Relaxed structures from a DFT study of these cases:
- bis(ethylcyclopentadienyl)ruthenium adsorbed on a full inhibitor layer of acetylacetone (enol) (bound by Hacac → C5H7O2* + ½ H2; 2.7 per nm²) on bare W(110)
- the reaction Ru(EtCp)2 → C14H17Ru* + H* (by C-H scission; Ru(EtCp)2 = bis(ethylcyclopentadienyl)ruthenium) at a full inhibitor layer of acetylacetone (enol) (bound by Hacac → C5H7O2* + ½ H2; 2.7 per nm²) on bare W(110)
- the reaction Ru(EtCp)2 → Ru(EtCp)* + EtCp* (Ru(EtCp)2 = bis(ethylcyclopentadienyl)ruthenium) at a full inhibitor layer of acetylacetone (enol) (bound by Hacac → C5H7O2* + ½ H2; 2.7 per nm²) on bare W(110)
- the reaction [C5H7O2]* + Ru(EtCp)2 → EtCp* + [C5H7O2]Ru(EtCp)* (Ru(EtCp)2 = bis(ethylcyclopentadienyl)ruthenium) at a full inhibitor layer of acetylacetone (enol) (bound by Hacac → C5H7O2* + ½ H2; 2.7 per nm²) on bare W(110)
- bis(ethylcyclopentadienyl)ruthenium adsorbed on a full inhibitor layer of acetylacetone (enol) (bound by Hacac → C5H7O2* + ½ H2; 2.7 per nm²), less one molecule per cell, on bare W(110)
- the reaction Ru(EtCp)2 → C14H17Ru* + H* (by C-H scission; Ru(EtCp)2 = bis(ethylcyclopentadienyl)ruthenium) at a full inhibitor layer of acetylacetone (enol) (bound by Hacac → C5H7O2* + ½ H2; 2.7 per nm²), less one molecule per cell, on bare W(110)

They can include metastable forms and reference structures, such as a clean host or a free molecule. Learned potentials proposed many of the starting structures, and made any amorphous part.

A slab (C34H46O8RuW84), relaxed in r2SCAN+rVV10 with the first 42 atoms held:
173
Lattice="12.9382 0 0 -5.9863 11.47 0 0 0 30" pbc="T T F"
W 3.862 0.273 6
W 11.586 0.819 6
W 6.373 1.365 6
W 1.159 1.912 6
W 8.883 2.458 6
W 3.669 3.004 6
W -1.545 3.55 6
W 6.179 4.096 6
W 0.965 4.643 6
W 8.69 5.189 6
W 3.476 5.735 6
W -1.738 6.281 6
W 5.986 6.827 6
W 0.772 7.374 6
W 8.497 7.92 6
W 3.283 8.466 6
W -1.931 9.012 6
W 5.793 9.558 6
W 0.579 10.104 6
W -4.635 10.651 6
W 3.09 11.197 6
W 0 0 8.235
W 7.724 0.546 8.235
W 2.51 1.092 8.235
W 10.235 1.639 8.235
W 5.021 2.185 8.235
W -0.193 2.731 8.235
W 7.531 3.277 8.235
W 2.317 3.823 8.235
W 10.042 4.37 8.235
W 4.828 4.916 8.235
W -0.386 5.462 8.235
W 7.338 6.008 8.235
W 2.124 6.554 8.235
W -3.09 7.101 8.235
W 4.635 7.647 8.235
W -0.579 8.193 8.235
W 7.145 8.739 8.235
W 1.931 9.285 8.235
W -3.283 9.832 8.235
W 4.441 10.378 8.235
W -0.772 10.924 8.235
W 8.668 5.188 10.446
W 0.753 7.373 10.43
W -1.921 8.997 10.448
W 5.782 9.563 10.439
W 3.839 0.277 10.465
W 11.599 0.826 10.454
W 6.366 1.347 10.518
W 1.152 1.893 10.503
W 8.861 2.456 10.466
W 3.655 3.007 10.469
W -1.541 3.529 10.497
W 6.163 4.064 10.495
W 0.946 4.641 10.465
W 3.477 5.715 10.508
W -1.752 6.256 10.463
W 5.982 6.819 10.468
W 8.516 7.922 10.489
W 3.268 8.442 10.459
W 0.598 10.116 10.483
W -4.638 10.631 10.519
W 3.102 11.187 10.451
W 4.439 10.301 12.532
W 2.513 1.035 12.62
W 7.559 3.255 12.635
W -0.385 5.466 12.625
W 7.357 5.963 12.598
W 2.061 6.565 12.639
W -0.571 8.146 12.559
W 7.054 8.689 12.65
W -0.816 10.887 12.649
W 7.862 0.51 12.708
W 10.207 1.598 12.657
W -0.132 2.772 12.733
W 2.269 3.785 12.714
W 9.982 4.36 12.677
W 4.913 4.958 12.72
W -3.091 7.088 12.671
W 4.671 7.623 12.674
W 1.891 9.277 12.674
W -3.163 9.787 12.73
W 4.974 2.105 12.811
W 6.902 11.381 12.835
O 11.995 1.487 14.15
O 7.502 1.897 14.246
O 4.12 3.731 14.16
O -0.63 4.192 14.285
O 4.514 6.405 14.347
O -3.525 8.411 14.312
O 1.483 10.644 14.319
O -3.65 11.159 14.265
C 2.351 5.31 14.638
C 3.124 6.563 14.622
C 8.031 8.391 14.639
C 5.503 0.572 14.749
C 10.695 1.625 14.734
C 6.15 1.895 14.697
C 10.227 2.995 14.748
C -2.002 4.268 14.69
C 0.099 10.704 14.653
C 2.839 3.931 14.77
C 7.411 9.686 14.817
C -4.983 11.043 14.773
H 7.863 6.293 15.14
H 1.408 5.405 15.172
H 4.587 0.57 15.336
H 9.268 3.068 15.252
H -0.051 8.677 15.349
H 6.489 9.627 15.388
H 3.269 8.528 15.477
H 4.638 11.106 15.494
H -1.804 6.207 15.593
C 7.66 7.282 15.583
H 6.334 3.787 15.694
C 2.899 7.533 15.748
C -0.308 9.689 15.685
C 10.333 0.648 15.802
H 0.824 1.446 15.824
H 6.602 7.33 15.84
H -1.386 9.723 15.846
H 9.248 0.649 15.924
C 6.081 2.75 15.933
C -2.16 5.206 15.854
C 0.83 0.379 16.028
H 2.911 2.165 15.974
H 1.834 7.621 15.964
C 2.648 3.219 16.063
H 9.728 5.28 16.137
H 5.1 2.734 16.395
H 1.601 3.291 16.356
H 12.834 0.119 16.522
H 8.25 7.348 16.506
H 0.206 9.876 16.637
H 1.648 0.151 16.723
H 6.808 2.375 16.664
H -1.591 4.841 16.72
H 5.1 5.752 16.7
H 3.418 7.213 16.657
H 10.8 0.877 16.767
H 3.253 3.677 16.856
H 4.769 9.444 17.341
H 7.421 9.113 17.698
C 5.265 5.643 17.762
H 7.488 5.414 17.9
H 2.43 9.669 17.858
C 5.265 9.281 18.287
C 6.53 5.458 18.397
H 2.257 8.056 18.545
C 6.671 9.1 18.474
H 3.199 5.739 18.63
C 4.264 5.637 18.783
C 2.208 9.121 18.777
Ru 5.628 7.301 19.142
H 1.185 9.365 19.068
C 4.623 9.211 19.567
C 6.307 5.337 19.803
C 6.908 8.91 19.868
C 3.186 9.474 19.887
C 4.9 5.447 20.051
H 3.082 10.54 20.131
H 7.869 8.749 20.332
C 5.649 8.978 20.537
H 7.072 5.192 20.55
H 2.927 8.93 20.801
H 3.835 4.258 21.443
C 4.194 5.292 21.362
H 3.299 5.922 21.352
H 5.487 8.891 21.601
H 5.446 6.636 22.505
C 5.051 5.621 22.577
H 5.899 4.938 22.659
H 4.471 5.538 23.496

A slab (C34H46O8RuW84), relaxed in r2SCAN+rVV10 with the first 42 atoms held:
173
Lattice="12.9382 0 0 -5.9863 11.47 0 0 0 30" pbc="T T F"
W 3.862 0.273 6
W 11.586 0.819 6
W 6.373 1.365 6
W 1.159 1.912 6
W 8.883 2.458 6
W 3.669 3.004 6
W -1.545 3.55 6
W 6.179 4.096 6
W 0.965 4.643 6
W 8.69 5.189 6
W 3.476 5.735 6
W -1.738 6.281 6
W 5.986 6.827 6
W 0.772 7.374 6
W 8.497 7.92 6
W 3.283 8.466 6
W -1.931 9.012 6
W 5.793 9.558 6
W 0.579 10.104 6
W -4.635 10.651 6
W 3.09 11.197 6
W 0 0 8.235
W 7.724 0.546 8.235
W 2.51 1.092 8.235
W 10.235 1.639 8.235
W 5.021 2.185 8.235
W -0.193 2.731 8.235
W 7.531 3.277 8.235
W 2.317 3.823 8.235
W 10.042 4.37 8.235
W 4.828 4.916 8.235
W -0.386 5.462 8.235
W 7.338 6.008 8.235
W 2.124 6.554 8.235
W -3.09 7.101 8.235
W 4.635 7.647 8.235
W -0.579 8.193 8.235
W 7.145 8.739 8.235
W 1.931 9.285 8.235
W -3.283 9.832 8.235
W 4.441 10.378 8.235
W -0.772 10.924 8.235
W 8.669 5.189 10.446
W 0.752 7.374 10.43
W -1.92 8.997 10.448
W 5.781 9.563 10.438
W 3.84 0.278 10.465
W 11.599 0.826 10.452
W 6.366 1.348 10.517
W 1.152 1.893 10.501
W 8.861 2.457 10.465
W 3.654 3.007 10.468
W -1.541 3.53 10.498
W 6.162 4.064 10.495
W 0.945 4.64 10.465
W 3.476 5.713 10.508
W -1.753 6.256 10.464
W 5.98 6.819 10.467
W 8.516 7.923 10.49
W 3.268 8.442 10.458
W 0.599 10.116 10.483
W -4.638 10.631 10.518
W 3.102 11.188 10.451
W 4.437 10.299 12.531
W 2.516 1.034 12.622
W 7.56 3.257 12.633
W -0.385 5.467 12.625
W 7.356 5.966 12.595
W 2.062 6.563 12.637
W -0.571 8.147 12.559
W -0.812 10.889 12.648
W 7.862 0.511 12.707
W 10.207 1.598 12.658
W -0.137 2.773 12.732
W 2.267 3.781 12.715
W 9.98 4.363 12.679
W 4.911 4.959 12.721
W -3.093 7.091 12.675
W 4.671 7.621 12.674
W 7.051 8.694 12.65
W 1.893 9.277 12.673
W -3.161 9.791 12.726
W 4.975 2.107 12.809
W 6.906 11.384 12.83
O 11.986 1.485 14.148
O 7.498 1.901 14.245
O 4.12 3.732 14.16
O -0.634 4.192 14.283
O 4.508 6.405 14.348
O -3.529 8.423 14.31
O 1.487 10.645 14.319
O -3.607 11.174 14.275
C 2.346 5.306 14.635
C 3.119 6.558 14.621
C 8.027 8.422 14.637
C 5.502 0.569 14.743
C 10.688 1.628 14.736
C 6.145 1.894 14.693
C 10.224 3 14.75
C -2.004 4.271 14.692
C 0.103 10.702 14.653
C 2.839 3.928 14.77
C 7.421 9.732 14.791
C -4.949 11.081 14.755
H 1.404 5.399 15.17
H 7.892 6.348 15.21
H 4.583 0.562 15.327
H 9.264 3.075 15.255
H 3.212 8.536 15.445
H -0.036 8.679 15.363
H 6.506 9.69 15.37
H 4.617 11.11 15.498
H -1.799 6.21 15.594
C 7.656 7.344 15.616
H 6.314 3.783 15.704
C 2.886 7.533 15.741
C -0.296 9.692 15.693
C 10.324 0.654 15.805
H 0.831 1.481 15.806
H 6.59 7.369 15.847
H 9.24 0.664 15.934
C 6.077 2.74 15.935
C -2.156 5.209 15.857
H -1.374 9.723 15.858
C 0.847 0.415 16.01
H 2.922 2.173 15.992
H 1.823 7.583 15.982
C 2.658 3.228 16.072
H 9.733 5.286 16.146
H 5.102 2.703 16.41
H 1.612 3.301 16.372
H 12.852 0.143 16.499
H 8.226 7.459 16.548
H 6.82 2.363 16.647
H 3.442 7.245 16.641
H 0.222 9.889 16.642
H 1.664 0.194 16.707
H -1.585 4.843 16.72
H 10.798 0.878 16.768
H 5.125 9.198 16.792
H 3.265 3.695 16.856
H 5.099 5.525 17.014
H 7.682 5.326 17.492
H 2.613 9.54 17.458
C 5.278 9.258 17.859
C 5.057 5.614 18.092
H 7.492 8.976 18.095
H 2.867 5.875 18.502
C 6.524 9.131 18.548
C 2.806 9.777 18.507
C 7.601 5.265 18.58
H 2.668 10.862 18.599
H 7.366 3.109 18.695
H 9.052 3.648 18.693
C 4.236 9.463 18.819
C 3.877 5.807 18.878
C 6.186 5.563 18.971
H 8.274 6.025 18.989
C 8.048 3.881 19.055
H 0.773 9.348 19.133
Ru 5.206 7.513 19.159
H 1.894 7.982 19.291
C 1.794 9.064 19.396
C 6.256 9.245 19.946
H 8.06 3.828 20.145
C 4.85 9.442 20.112
C 4.271 5.88 20.249
C 5.692 5.732 20.305
H 1.945 9.31 20.449
H 6.986 9.183 20.739
H 3.612 6.027 21.092
H 4.339 9.561 21.056
H 6.294 5.747 21.202

A slab (C20H28O8W84), relaxed in r2SCAN+rVV10 with the first 42 atoms held:
140
Lattice="12.9382 0 0 -5.9863 11.47 0 0 0 25" pbc="T T F"
W 3.862 0.273 6
W 11.586 0.819 6
W 6.373 1.365 6
W 1.159 1.912 6
W 8.883 2.458 6
W 3.669 3.004 6
W -1.545 3.55 6
W 6.179 4.096 6
W 0.965 4.643 6
W 8.69 5.189 6
W 3.476 5.735 6
W -1.738 6.281 6
W 5.986 6.827 6
W 0.772 7.374 6
W 8.497 7.92 6
W 3.283 8.466 6
W -1.931 9.012 6
W 5.793 9.558 6
W 0.579 10.104 6
W -4.635 10.651 6
W 3.09 11.197 6
W 0 0 8.235
W 7.724 0.546 8.235
W 2.51 1.092 8.235
W 10.235 1.639 8.235
W 5.021 2.185 8.235
W -0.193 2.731 8.235
W 7.531 3.277 8.235
W 2.317 3.823 8.235
W 10.042 4.37 8.235
W 4.828 4.916 8.235
W -0.386 5.462 8.235
W 7.338 6.008 8.235
W 2.124 6.554 8.235
W -3.09 7.101 8.235
W 4.635 7.647 8.235
W -0.579 8.193 8.235
W 7.145 8.739 8.235
W 1.931 9.285 8.235
W -3.283 9.832 8.235
W 4.441 10.378 8.235
W -0.772 10.924 8.235
W 8.669 5.19 10.445
W 0.754 7.374 10.431
W -1.921 8.997 10.449
W 5.782 9.563 10.439
W 3.84 0.277 10.465
W 11.599 0.827 10.452
W 6.367 1.346 10.516
W 1.152 1.893 10.501
W 8.861 2.456 10.465
W 3.654 3.007 10.468
W -1.541 3.53 10.497
W 6.163 4.063 10.492
W 0.945 4.642 10.465
W 3.476 5.713 10.51
W -1.753 6.257 10.464
W 5.98 6.819 10.466
W 8.516 7.923 10.491
W 3.268 8.442 10.46
W 0.599 10.115 10.483
W -4.638 10.63 10.519
W 3.102 11.187 10.451
W 4.439 10.301 12.531
W 2.517 1.034 12.62
W 7.559 3.256 12.632
W -0.386 5.468 12.625
W 7.357 5.964 12.59
W 2.061 6.569 12.646
W -0.571 8.146 12.562
W -0.812 10.887 12.649
W 7.863 0.513 12.707
W 10.207 1.599 12.656
W -0.134 2.773 12.731
W 2.268 3.784 12.715
W 9.98 4.362 12.677
W 4.914 4.952 12.716
W -3.095 7.091 12.679
W 4.673 7.622 12.673
W 7.05 8.691 12.657
W 1.893 9.277 12.675
W -3.162 9.789 12.729
W 4.977 2.105 12.809
W 6.906 11.384 12.83
O 11.993 1.487 14.148
O 7.501 1.902 14.247
O 4.121 3.724 14.155
O -0.626 4.193 14.282
O 4.527 6.384 14.332
O -3.542 8.423 14.314
O 1.49 10.646 14.317
O -3.615 11.17 14.271
C 2.355 5.307 14.622
C 3.146 6.551 14.631
C 8.014 8.423 14.648
C 5.507 0.569 14.746
C 10.693 1.629 14.731
C 6.149 1.895 14.696
C 10.228 3.001 14.742
C -1.997 4.272 14.688
C 0.107 10.702 14.653
C 2.84 3.926 14.767
C 7.409 9.735 14.798
C -4.956 11.081 14.756
H 9.269 3.078 15.246
H 1.416 5.409 15.163
H 4.589 0.562 15.33
H 7.92 6.363 15.269
H -0.018 8.679 15.361
H 6.494 9.692 15.381
H 4.635 11.117 15.519
H -1.792 6.209 15.591
C 7.639 7.357 15.641
H 3.406 8.453 15.597
H 6.283 3.792 15.705
C -0.287 9.689 15.692
C 10.33 0.663 15.808
H 0.864 1.492 15.788
H 6.561 7.356 15.81
C 2.97 7.472 15.807
H 9.245 0.665 15.928
C 6.071 2.744 15.937
C -2.15 5.209 15.853
H -1.365 9.712 15.856
C 0.853 0.428 16.003
H 2.939 2.195 16.023
H 1.912 7.611 16.031
C 2.667 3.248 16.081
H 9.74 5.285 16.143
H 5.095 2.684 16.407
H 1.622 3.321 16.383
H -0.091 0.188 16.486
H 8.158 7.517 16.596
H 0.228 9.889 16.642
H 1.662 0.193 16.706
H 6.819 2.384 16.654
H -1.577 4.842 16.716
H 3.465 7.05 16.691
H 10.792 0.911 16.771
H 3.275 3.737 16.852

A slab (C20H28O8W84), relaxed in r2SCAN+rVV10 with the first 42 atoms held:
140
Lattice="12.9382 0 0 -5.9863 11.47 0 0 0 25" pbc="T T F"
W 3.862 0.273 6
W 11.586 0.819 6
W 6.373 1.365 6
W 1.159 1.912 6
W 8.883 2.458 6
W 3.669 3.004 6
W -1.545 3.55 6
W 6.179 4.096 6
W 0.965 4.643 6
W 8.69 5.189 6
W 3.476 5.735 6
W -1.738 6.281 6
W 5.986 6.827 6
W 0.772 7.374 6
W 8.497 7.92 6
W 3.283 8.466 6
W -1.931 9.012 6
W 5.793 9.558 6
W 0.579 10.104 6
W -4.635 10.651 6
W 3.09 11.197 6
W 0 0 8.235
W 7.724 0.546 8.235
W 2.51 1.092 8.235
W 10.235 1.639 8.235
W 5.021 2.185 8.235
W -0.193 2.731 8.235
W 7.531 3.277 8.235
W 2.317 3.823 8.235
W 10.042 4.37 8.235
W 4.828 4.916 8.235
W -0.386 5.462 8.235
W 7.338 6.008 8.235
W 2.124 6.554 8.235
W -3.09 7.101 8.235
W 4.635 7.647 8.235
W -0.579 8.193 8.235
W 7.145 8.739 8.235
W 1.931 9.285 8.235
W -3.283 9.832 8.235
W 4.441 10.378 8.235
W -0.772 10.924 8.235
W 8.669 5.189 10.444
W 0.754 7.374 10.431
W -1.92 8.997 10.449
W 5.782 9.563 10.44
W 3.841 0.278 10.465
W 11.599 0.827 10.453
W 6.367 1.347 10.515
W 1.153 1.893 10.501
W 8.861 2.457 10.464
W 3.654 3.007 10.47
W -1.542 3.53 10.498
W 6.162 4.064 10.491
W 0.945 4.642 10.465
W 3.475 5.715 10.51
W -1.753 6.257 10.465
W 5.98 6.821 10.467
W 8.516 7.923 10.491
W 3.268 8.443 10.458
W 0.598 10.115 10.482
W -4.637 10.631 10.519
W 3.102 11.187 10.451
W 4.438 10.3 12.532
W 2.519 1.033 12.621
W 7.557 3.256 12.633
W -0.385 5.468 12.624
W 7.357 5.965 12.589
W 2.064 6.569 12.642
W -0.571 8.146 12.562
W -0.811 10.887 12.647
W 7.859 0.512 12.704
W 10.206 1.6 12.656
W -0.129 2.772 12.732
W 2.267 3.783 12.716
W 9.98 4.361 12.679
W 4.915 4.953 12.715
W -3.094 7.092 12.68
W 4.67 7.62 12.678
W 7.051 8.694 12.658
W 1.894 9.279 12.673
W -3.161 9.788 12.727
W 4.98 2.105 12.81
W 6.908 11.386 12.83
O 12.002 1.486 14.152
O 7.506 1.901 14.248
O 4.125 3.726 14.156
O -0.63 4.193 14.279
O 4.538 6.387 14.34
O -3.54 8.425 14.315
O 1.49 10.647 14.316
O -3.599 11.171 14.275
C 2.361 5.313 14.616
C 3.156 6.555 14.627
C 8.016 8.429 14.647
C 5.508 0.571 14.745
C 10.698 1.622 14.727
C 6.154 1.896 14.696
C 10.227 2.994 14.731
C -2.001 4.269 14.686
C 0.107 10.703 14.652
C 2.845 3.931 14.767
C 7.413 9.745 14.791
C -4.942 11.088 14.753
H 9.267 3.065 15.234
H 1.423 5.417 15.159
H 4.59 0.565 15.328
H 7.917 6.373 15.274
H -0.025 8.679 15.358
H 6.5 9.707 15.377
H 4.65 11.115 15.528
H -1.798 6.199 15.603
C 7.638 7.369 15.645
H 3.41 8.46 15.592
H 6.29 3.792 15.707
C -0.29 9.69 15.691
C 10.337 0.66 15.81
H 0.885 1.499 15.784
H 6.561 7.37 15.814
C 2.97 7.48 15.8
H 9.253 0.657 15.927
C 6.076 2.744 15.937
C -2.156 5.197 15.858
H -1.367 9.717 15.856
C 0.867 0.435 15.999
H 2.945 2.207 16.033
H 1.909 7.622 16.009
C 2.673 3.261 16.085
H 9.734 5.271 16.145
H 5.1 2.685 16.407
H 1.629 3.335 16.389
H -0.081 0.201 16.479
H 8.159 7.53 16.599
H 0.228 9.887 16.639
H 1.671 0.195 16.705
H 6.823 2.381 16.654
H -1.585 4.824 16.719
H 3.451 7.06 16.693
H 10.796 0.919 16.772
H 3.282 3.753 16.853

A slab (C34H46O8RuW84), relaxed in r2SCAN+rVV10 with the first 42 atoms held:
173
Lattice="12.9382 0 0 -5.9863 11.47 0 0 0 30" pbc="T T F"
W 3.862 0.273 6
W 11.586 0.819 6
W 6.373 1.365 6
W 1.159 1.912 6
W 8.883 2.458 6
W 3.669 3.004 6
W -1.545 3.55 6
W 6.179 4.096 6
W 0.965 4.643 6
W 8.69 5.189 6
W 3.476 5.735 6
W -1.738 6.281 6
W 5.986 6.827 6
W 0.772 7.374 6
W 8.497 7.92 6
W 3.283 8.466 6
W -1.931 9.012 6
W 5.793 9.558 6
W 0.579 10.104 6
W -4.635 10.651 6
W 3.09 11.197 6
W 0 0 8.235
W 7.724 0.546 8.235
W 2.51 1.092 8.235
W 10.235 1.639 8.235
W 5.021 2.185 8.235
W -0.193 2.731 8.235
W 7.531 3.277 8.235
W 2.317 3.823 8.235
W 10.042 4.37 8.235
W 4.828 4.916 8.235
W -0.386 5.462 8.235
W 7.338 6.008 8.235
W 2.124 6.554 8.235
W -3.09 7.101 8.235
W 4.635 7.647 8.235
W -0.579 8.193 8.235
W 7.145 8.739 8.235
W 1.931 9.285 8.235
W -3.283 9.832 8.235
W 4.441 10.378 8.235
W -0.772 10.924 8.235
W 0.941 4.642 10.444
W 8.657 5.191 10.435
W 0.766 7.368 10.44
W -1.915 9.001 10.444
W 3.851 0.291 10.468
W 11.585 0.815 10.459
W 6.376 1.35 10.499
W 1.144 1.881 10.469
W 8.857 2.462 10.456
W 3.658 3.004 10.473
W -1.551 3.532 10.486
W 6.15 4.073 10.482
W 3.488 5.729 10.534
W -1.765 6.269 10.455
W 5.981 6.813 10.477
W 8.506 7.932 10.506
W 3.279 8.437 10.493
W 5.787 9.551 10.465
W 0.605 10.111 10.475
W -4.631 10.64 10.516
W 3.107 11.183 10.452
W 7.53 3.258 12.646
W 2.228 3.697 12.625
W 9.954 4.392 12.639
W -0.4 5.467 12.602
W 7.326 5.937 12.594
W -0.557 8.134 12.552
W 4.455 10.342 12.585
W -0.782 10.891 12.646
W 7.852 0.532 12.668
W 2.532 1.027 12.66
W 10.205 1.588 12.669
W -0.17 2.767 12.672
W 2.025 6.488 12.714
W -3.102 7.109 12.671
W 7.094 8.697 12.722
W 1.886 9.225 12.66
W -3.113 9.809 12.688
W 5.025 2.146 12.801
W 4.88 4.951 12.777
W 4.632 7.71 12.823
W 6.938 11.413 12.777
H 6.313 7.34 13.722
O 12.028 1.551 14.156
O 4.265 3.658 14.234
O 1.397 10.665 14.218
O 7.61 1.887 14.264
O -0.575 4.213 14.263
O 4.132 6.294 14.326
O -3.346 8.509 14.321
O -3.371 11.253 14.321
C 2.191 4.921 14.513
C 10.236 3.108 14.616
C -1.94 4.354 14.626
C 3.985 9.141 14.633
H 4.018 10.273 14.61
C -4.751 11.227 14.647
C 5.527 0.656 14.726
C 10.728 1.73 14.727
C 6.261 1.931 14.689
C 2.925 3.655 14.696
C 2.738 6.27 14.719
C 8.237 8.574 14.683
C 7.603 9.876 14.716
C 0.045 10.757 14.657
H 2.907 8.956 14.775
H 1.231 4.81 15.005
H 9.294 3.191 15.152
H 4.612 0.703 15.31
H 6.732 9.882 15.347
H 8.178 6.563 15.411
H -0.033 8.757 15.408
H -1.712 6.264 15.592
H 0.954 1.624 15.685
H 6.449 3.826 15.706
C -0.33 9.766 15.719
C -2.076 5.258 15.819
C 7.944 7.572 15.767
C 0.947 0.559 15.885
C 6.219 2.781 15.934
H -1.411 9.77 15.863
C 10.455 1.029 16.007
H 4.842 7.677 15.976
C 4.643 8.75 15.985
H 4.809 11.464 16.008
H 3.15 2.043 16.136
C 2.826 3.081 16.077
H 9.82 5.329 16.127
C 2.329 6.802 16.058
H 6.906 7.589 16.083
H 5.611 9.227 16.075
H 9.378 1.039 16.17
H 1.297 6.487 16.219
H 2.341 7.879 16.162
H -0.036 0.301 16.267
H 5.26 2.737 16.435
H 1.806 3.154 16.447
H 6.983 2.395 16.621
H 8.582 7.787 16.633
H 1.691 0.32 16.655
H 3.456 3.687 16.739
H -1.493 4.855 16.659
H 0.166 9.988 16.672
H 2.565 10.793 16.849
H 10.924 1.544 16.852
H 2.937 6.371 16.862
C 3.878 9.033 17.261
C 2.878 10.018 17.529
H 7.745 9.778 18.028
H 12.393 0.65 18.162
C 3.919 8.166 18.402
H 4.553 7.295 18.494
C 2.292 9.744 18.803
C 12.002 0.179 19.048
H 6.829 7.699 19.101
H 8.598 7.702 19.109
C 7.706 9.676 19.118
Ru 4.41 10.151 19.114
C 2.933 8.589 19.344
H 1.5 10.31 19.27
C 7.711 8.202 19.5
H -4.318 10.151 19.498
C 6.526 10.445 19.626
H 10.356 1.561 19.678
C 10.935 0.667 19.856
H 2.715 8.122 20.292
H 7.711 8.072 20.584
C 5.76 10.195 20.811
C 4.789 11.236 20.952
H 5.886 9.361 21.484
H 4.064 11.322 21.747

A slab (C34H46O8RuW84), relaxed in r2SCAN+rVV10 with the first 42 atoms held:
173
Lattice="12.9382 0 0 -5.9863 11.47 0 0 0 30" pbc="T T F"
W 3.862 0.273 6
W 11.586 0.819 6
W 6.373 1.365 6
W 1.159 1.912 6
W 8.883 2.458 6
W 3.669 3.004 6
W -1.545 3.55 6
W 6.179 4.096 6
W 0.965 4.643 6
W 8.69 5.189 6
W 3.476 5.735 6
W -1.738 6.281 6
W 5.986 6.827 6
W 0.772 7.374 6
W 8.497 7.92 6
W 3.283 8.466 6
W -1.931 9.012 6
W 5.793 9.558 6
W 0.579 10.104 6
W -4.635 10.651 6
W 3.09 11.197 6
W 0 0 8.235
W 7.724 0.546 8.235
W 2.51 1.092 8.235
W 10.235 1.639 8.235
W 5.021 2.185 8.235
W -0.193 2.731 8.235
W 7.531 3.277 8.235
W 2.317 3.823 8.235
W 10.042 4.37 8.235
W 4.828 4.916 8.235
W -0.386 5.462 8.235
W 7.338 6.008 8.235
W 2.124 6.554 8.235
W -3.09 7.101 8.235
W 4.635 7.647 8.235
W -0.579 8.193 8.235
W 7.145 8.739 8.235
W 1.931 9.285 8.235
W -3.283 9.832 8.235
W 4.441 10.378 8.235
W -0.772 10.924 8.235
W 0.941 4.643 10.444
W 8.656 5.191 10.436
W 0.766 7.368 10.441
W -1.915 9.002 10.444
W 3.85 0.292 10.468
W 11.586 0.815 10.458
W 6.378 1.351 10.498
W 1.144 1.881 10.468
W 8.857 2.464 10.457
W 3.659 3.005 10.474
W -1.551 3.533 10.486
W 6.15 4.075 10.48
W 3.487 5.73 10.532
W -1.766 6.27 10.454
W 5.981 6.814 10.477
W 8.506 7.932 10.506
W 3.278 8.437 10.493
W 5.787 9.552 10.464
W 0.604 10.111 10.474
W -4.631 10.64 10.516
W 3.108 11.183 10.452
W 2.23 3.696 12.625
W 9.955 4.394 12.638
W -0.4 5.467 12.604
W 7.326 5.934 12.594
W -0.557 8.135 12.552
W 4.455 10.343 12.586
W -0.781 10.894 12.647
W 7.853 0.53 12.663
W 2.531 1.028 12.66
W 10.21 1.586 12.667
W -0.168 2.768 12.669
W 7.526 3.257 12.654
W 2.026 6.487 12.715
W -3.102 7.11 12.671
W 7.095 8.698 12.722
W 1.887 9.224 12.662
W -3.11 9.81 12.69
W 5.03 2.152 12.793
W 4.877 4.954 12.775
W 4.632 7.711 12.82
W 6.939 11.413 12.776
H 6.313 7.34 13.721
O 12.029 1.552 14.154
O 4.277 3.658 14.235
O 1.391 10.669 14.215
O 7.642 1.88 14.271
O -0.563 4.214 14.268
O 4.135 6.296 14.326
O -3.346 8.511 14.321
O -3.365 11.255 14.322
C 2.199 4.918 14.515
C 10.243 3.115 14.615
C -1.928 4.357 14.624
C 3.98 9.147 14.629
H 4.014 10.28 14.61
C -4.746 11.231 14.647
C 5.533 0.68 14.707
C 10.73 1.735 14.725
C 6.291 1.945 14.677
C 2.936 3.652 14.696
C 2.741 6.269 14.718
C 8.236 8.578 14.683
C 7.605 9.882 14.715
C 0.041 10.772 14.657
H 2.901 8.963 14.773
H 1.24 4.803 15.007
H 9.303 3.201 15.153
H 4.622 0.74 15.298
H 6.735 9.891 15.349
H 8.171 6.568 15.412
H -0.039 8.787 15.442
H -1.7 6.27 15.587
H 0.962 1.631 15.678
H 6.502 3.836 15.697
C -0.334 9.802 15.735
C -2.068 5.265 15.815
C 7.943 7.578 15.768
C 0.951 0.567 15.882
C 6.246 2.796 15.922
H -1.416 9.81 15.879
H 10.796 0.001 16.008
C 10.456 1.035 16.005
H 4.835 7.679 15.968
C 4.641 8.753 15.978
H 3.164 2.041 16.138
C 2.839 3.079 16.077
H 9.826 5.34 16.116
C 2.33 6.803 16.057
H 6.905 7.599 16.088
H 5.611 9.225 16.064
H 9.378 1.046 16.167
H 1.296 6.488 16.215
H 2.341 7.88 16.158
H -0.033 0.313 16.261
H 5.279 2.775 16.408
H 1.82 3.152 16.45
H 6.992 2.395 16.621
H 8.584 7.791 16.632
H 1.692 0.328 16.654
H 3.47 3.685 16.738
H -1.491 4.863 16.659
H 0.16 10.041 16.685
H 2.566 10.796 16.844
H 10.924 1.551 16.851
H 2.935 6.373 16.862
C 3.881 9.038 17.257
C 2.881 10.023 17.526
H 7.75 9.78 18.025
H 12.402 0.658 18.156
C 3.926 8.172 18.399
H 4.558 7.301 18.489
C 2.298 9.75 18.801
C 12.009 0.187 19.041
H 6.837 7.707 19.113
H 8.606 7.711 19.115
C 7.713 9.684 19.116
Ru 4.416 10.159 19.108
C 2.941 8.596 19.342
H 1.506 10.315 19.269
C 7.72 8.213 19.506
H -4.312 10.162 19.491
C 6.532 10.454 19.621
H 10.364 1.571 19.667
C 10.94 0.677 19.847
H 2.724 8.129 20.291
H 7.724 8.089 20.59
C 5.765 10.206 20.806
C 4.793 11.247 20.944
H 5.892 9.374 21.481
H 4.069 11.335 21.738
